Relaxed surfaces of NbSc7N8 (Fm-3m)

Miller indices refer to the conventional cell with roughly a = 8.9 Å. A slab's termination, or an adsorbate's site, needn't be the most stable one. Unless it was free, the lattice is the bulk crystal's, which may come from another functional.

A (100) slab (24 N, 3 Nb and 21 Sc atoms), relaxed in r2SCAN with the first 16 atoms held:
48
Lattice="6.3249 0 0 0 6.3249 0 0 0 26.1237" pbc="T T F"
N 3.162 3.162 11.922
N 0 0 12.008
N 3.162 0 11.965
Sc 1.581 1.581 11.965
Sc 4.744 1.581 11.965
N 0 3.162 11.965
Sc 1.581 4.744 11.965
Sc 4.744 4.744 11.965
Nb 0 0 14.201
Sc 3.162 0 14.201
N 1.551 1.551 14.201
N 4.774 1.551 14.201
Sc 0 3.162 14.201
Sc 3.162 3.162 14.201
N 1.551 4.774 14.201
N 4.774 4.774 14.201
N 0 0 7.536
N 3.162 0 7.511
N 0 3.162 7.511
Sc 1.571 1.571 7.55
Sc 4.754 1.571 7.55
N 3.162 3.162 7.614
Sc 1.571 4.754 7.55
Sc 4.754 4.754 7.55
Sc 3.162 0 9.736
N 1.611 1.611 9.707
N 4.714 1.611 9.707
Sc 0 3.162 9.736
Nb 3.162 3.162 9.743
N 1.611 4.714 9.707
N 4.714 4.714 9.707
Sc 0 0 9.762
Sc 1.56 1.56 16.412
Sc 4.765 1.56 16.412
Sc 1.56 4.765 16.412
Sc 4.765 4.765 16.412
N 0 0 16.47
N 3.162 0 16.468
N 0 3.162 16.468
N 3.162 3.162 16.516
Nb 3.162 3.162 18.487
Sc 0 0 18.613
Sc 3.162 0 18.621
Sc 0 3.162 18.621
N 1.632 1.632 18.674
N 4.693 1.632 18.674
N 1.632 4.693 18.674
N 4.693 4.693 18.674
